Relaxed structures: C2/m SrBi2O4(100) on I-42d CuGaS2(110)

3 cells of SrBi2O4(100) on 2 of CuGaS2(110), with [011] along [1-10]; the film is strained by +1.2% and −1.2% in the plane and +0.1% along its normal. The learned potential PET-MAD placed the film on the substrate, for up to three pairs of terminations. DFT then relaxed up to 6 Å on each side of the interface, with the rest of the substrate held and the rest of the film rigid, and the same atoms of each slab alone.

The interface (24 Bi, 24 Cu, 24 Ga, 48 O, 48 S and 12 Sr atoms), relaxed in r2SCAN+rVV10:
180
Lattice="4.3727 6.0972 0 -8.5019 6.0972 0 0 0 53.76" pbc="T T F"
S -3.189 2.337 6.936
S -5.254 8.434 6.936
S -7.486 5.406 7.261
S -1.048 5.406 7.261
Cu -1.369 3.237 7.79
Ga -5.573 6.471 7.781
Ga 0.864 6.471 7.781
Cu -3.434 9.334 7.79
Cu -6.149 8.968 8.958
Cu 0.289 8.968 8.958
S -4.242 5.25 9.136
S 2.195 5.25 9.136
Ga -2.126 6.092 9.133
Ga 4.312 6.092 9.133
S 0.088 2.283 9.168
S -1.976 8.38 9.168
S -3.174 2.287 11.002
Ga -1.013 3.061 11.012
S -7.455 5.346 11.02
S -1.018 5.346 11.02
Cu -5.294 6.093 10.998
Cu 1.143 6.093 10.998
S -5.239 8.384 11.002
Ga -3.078 9.158 11.012
Cu 0 0 12.888
S 0.029 2.285 12.89
Ga -4.251 3.049 12.888
Ga 2.186 3.049 12.888
S -4.22 5.337 12.887
S 2.218 5.337 12.887
Cu -2.065 6.097 12.888
S -2.035 8.382 12.89
S -3.187 2.288 14.766
Cu -1.032 3.049 14.764
S -1.003 5.334 14.762
Ga -5.283 6.097 14.764
Ga 1.154 6.097 14.764
S -5.252 8.385 14.766
Cu -3.097 9.146 14.764
S -3.067 11.431 14.762
Ga 0 0 16.64
S 0.031 2.288 16.638
Cu -4.251 3.049 16.64
Cu 2.186 3.049 16.64
S -4.221 5.334 16.642
S 2.216 5.334 16.642
Ga -2.065 6.097 16.64
S -2.033 8.385 16.638
Ga -1.032 3.049 18.516
S -7.438 5.337 18.517
S -1.001 5.337 18.517
Cu -5.283 6.097 18.516
Cu 1.154 6.097 18.516
S -5.254 8.382 18.514
S 1.183 8.382 18.514
Ga -3.097 9.146 18.516
Cu 0 0 20.391
S 0.029 2.285 20.393
Ga -4.251 3.049 20.391
Ga 2.186 3.049 20.391
S -4.22 5.337 20.39
S 2.218 5.337 20.39
Cu -2.065 6.097 20.391
S -2.035 8.382 20.393
S -3.187 2.288 22.269
Cu -1.032 3.049 22.267
S -1.003 5.334 22.265
Ga -5.283 6.097 22.267
Ga 1.154 6.097 22.267
S -5.252 8.385 22.269
Cu -3.097 9.146 22.267
S -3.067 11.431 22.265
S 0.016 2.295 24.149
S -4.204 5.333 24.134
S 2.205 5.327 24.149
Ga -2.047 6.096 24.141
Ga 4.351 6.109 24.118
S -2.018 8.386 24.124
Cu -4.232 3.046 24.178
Cu 2.176 3.038 24.16
S -7.398 5.34 25.965
S -0.967 5.33 26.026
Cu -5.225 6.103 26.007
Ga -3.125 9.148 25.969
Ga -1.035 3.035 26.057
Cu 1.214 6.096 26.064
S -5.273 8.396 26.068
S 1.178 8.38 26.072
Cu -2.58 6.118 27.352
Cu 4.07 6.232 27.424
S -2.141 8.29 27.84
S 0.078 2.299 27.92
Ga 2.215 3.248 27.897
Ga 0.034 9.091 27.934
S -4.498 5.262 27.964
S 2.122 5.471 28.043
O 0.559 8.555 29.672
O -5.69 9.116 29.715
Bi -3.515 10.162 30.195
Bi 0.493 4.049 30.574
Bi -3.395 4.417 30.632
Bi -5.656 7.24 30.881
Bi -1.397 7.666 30.881
Bi -1.229 1.028 31.107
O -1.52 3.417 31.114
O -3.584 8.205 31.094
O -1.437 9.812 31.071
O 0.739 1.952 31.169
O -4.169 11.287 31.873
O 0.886 4.811 32.439
O -3.543 4.811 32.67
O -5.639 7.514 32.913
O -1.173 7.516 32.909
O -1.492 1.336 33.085
Sr -5.628 9.886 33.621
Sr -1.419 3.733 33.672
Sr -1.177 9.862 33.682
Sr -7.786 6.721 34.105
Sr -3.46 6.78 34.086
Sr 0.793 6.628 34.18
O -3.527 2.941 34.807
O 0.768 2.99 34.786
O -3.433 9.206 34.757
O -5.637 5.647 35.316
O -1.346 5.647 35.316
O 2.946 5.647 35.316
Bi -3.529 3.099 36.791
Bi 0.763 3.099 36.791
Bi -3.447 9.196 36.791
O -7.765 7.024 36.936
O -3.473 7.024 36.936
O 0.818 7.024 36.936
O -1.395 2.398 36.95
O -5.605 8.495 36.95
O -1.314 8.495 36.95
Bi -5.627 6.359 37.233
Bi -1.336 6.359 37.233
Bi 2.956 6.359 37.233
Bi -1.383 3.445 40.129
Bi -5.593 9.542 40.129
Bi -1.302 9.542 40.129
O -1.407 1.308 40.405
O -3.535 2.78 40.423
O 0.756 2.78 40.423
O -5.618 7.405 40.405
O -1.326 7.405 40.405
O -3.454 8.878 40.423
Bi -7.777 6.707 40.568
Bi -3.486 6.707 40.568
Bi 0.806 6.707 40.568
O -5.668 4.159 42.044
O -1.376 4.159 42.044
O 2.915 4.159 42.044
O -7.783 6.793 42.583
O -3.491 6.793 42.583
O 0.8 6.793 42.583
Sr -3.536 3.098 43.214
Sr 0.755 3.098 43.214
Sr -3.455 9.195 43.214
Sr -5.641 6.005 43.734
Sr -1.349 6.005 43.734
Sr 2.942 6.005 43.734
O -1.403 2.322 44.369
O -5.613 8.419 44.369
O -1.322 8.419 44.369
O -3.499 4.938 44.891
O 0.793 4.938 44.891
O -3.418 11.035 44.891
Bi -1.418 2.363 46.382
Bi -5.629 8.46 46.382
Bi -1.337 8.46 46.382
O 0.723 1.666 46.485
O -5.638 6.295 46.487
O -1.346 6.295 46.487
O 2.946 6.295 46.487
O -3.488 7.763 46.485
O 0.804 7.763 46.485
Bi -7.784 5.641 46.795
Bi -3.492 5.641 46.795
Bi 0.799 5.641 46.795

The strained slab of C2/m SrBi2O4(100) alone (24 Bi, 48 O and 12 Sr atoms), relaxed in r2SCAN+rVV10:
84
Lattice="4.3727 6.0972 0 -8.5019 6.0972 0 0 0 30.24" pbc="T T F"
Bi -3.527 4.138 6.993
Bi 0.764 4.139 6.993
Bi -3.446 10.236 6.993
O 0.756 2.031 7.339
O -1.385 3.501 7.328
O -3.455 8.128 7.338
O 0.837 8.128 7.338
O -5.596 9.598 7.328
O -1.304 9.599 7.328
Bi -1.393 1.331 7.449
Bi -5.603 7.429 7.449
Bi -1.312 7.429 7.449
O -3.522 4.893 8.876
O 0.769 4.893 8.876
O -3.441 10.99 8.876
O -1.407 1.392 9.455
O -5.617 7.489 9.455
O -1.325 7.489 9.455
Sr -1.378 3.813 10.058
Sr -5.588 9.911 10.058
Sr -1.296 9.911 10.058
Sr -7.773 6.718 10.6
Sr -3.482 6.718 10.6
Sr 0.81 6.718 10.6
O -3.529 3.036 11.22
O 0.762 3.036 11.22
O -3.448 9.133 11.22
O -5.64 5.653 11.755
O -1.348 5.653 11.755
O 2.943 5.653 11.755
Bi -3.531 3.105 13.23
Bi 0.76 3.105 13.23
Bi -3.45 9.202 13.23
O -1.397 2.404 13.389
O -7.767 7.031 13.374
O -3.476 7.031 13.374
O 0.816 7.031 13.374
O -5.608 8.502 13.389
O -1.316 8.502 13.389
Bi -5.63 6.366 13.672
Bi -1.338 6.366 13.672
Bi 2.953 6.366 13.672
Bi -1.385 3.451 16.568
Bi -5.596 9.549 16.568
Bi -1.304 9.549 16.568
O -1.41 1.314 16.844
O -5.62 7.412 16.844
O -1.329 7.412 16.844
O -3.538 2.787 16.862
O 0.754 2.787 16.862
O -3.457 8.884 16.862
Bi -7.78 6.713 17.007
Bi -3.488 6.713 17.007
Bi 0.803 6.713 17.007
O -5.67 4.165 18.483
O -1.379 4.165 18.483
O 2.913 4.165 18.483
O -7.785 6.799 19.021
O -3.494 6.799 19.021
O 0.798 6.799 19.021
Sr -3.539 3.104 19.652
Sr 0.753 3.104 19.652
Sr -3.458 9.201 19.652
Sr -5.643 6.011 20.172
Sr -1.352 6.011 20.172
Sr 2.94 6.011 20.172
O -1.405 2.328 20.807
O -5.616 8.425 20.807
O -1.324 8.425 20.807
O -3.501 4.944 21.329
O 0.79 4.944 21.329
O -3.42 11.041 21.329
Bi -1.421 2.369 22.821
Bi -5.631 8.466 22.821
Bi -1.34 8.466 22.821
O 0.72 1.672 22.924
O -5.64 6.301 22.925
O -1.349 6.301 22.925
O 2.943 6.301 22.925
O -3.49 7.769 22.924
O 0.802 7.769 22.924
Bi -7.787 5.648 23.233
Bi -3.495 5.648 23.233
Bi 0.797 5.648 23.233
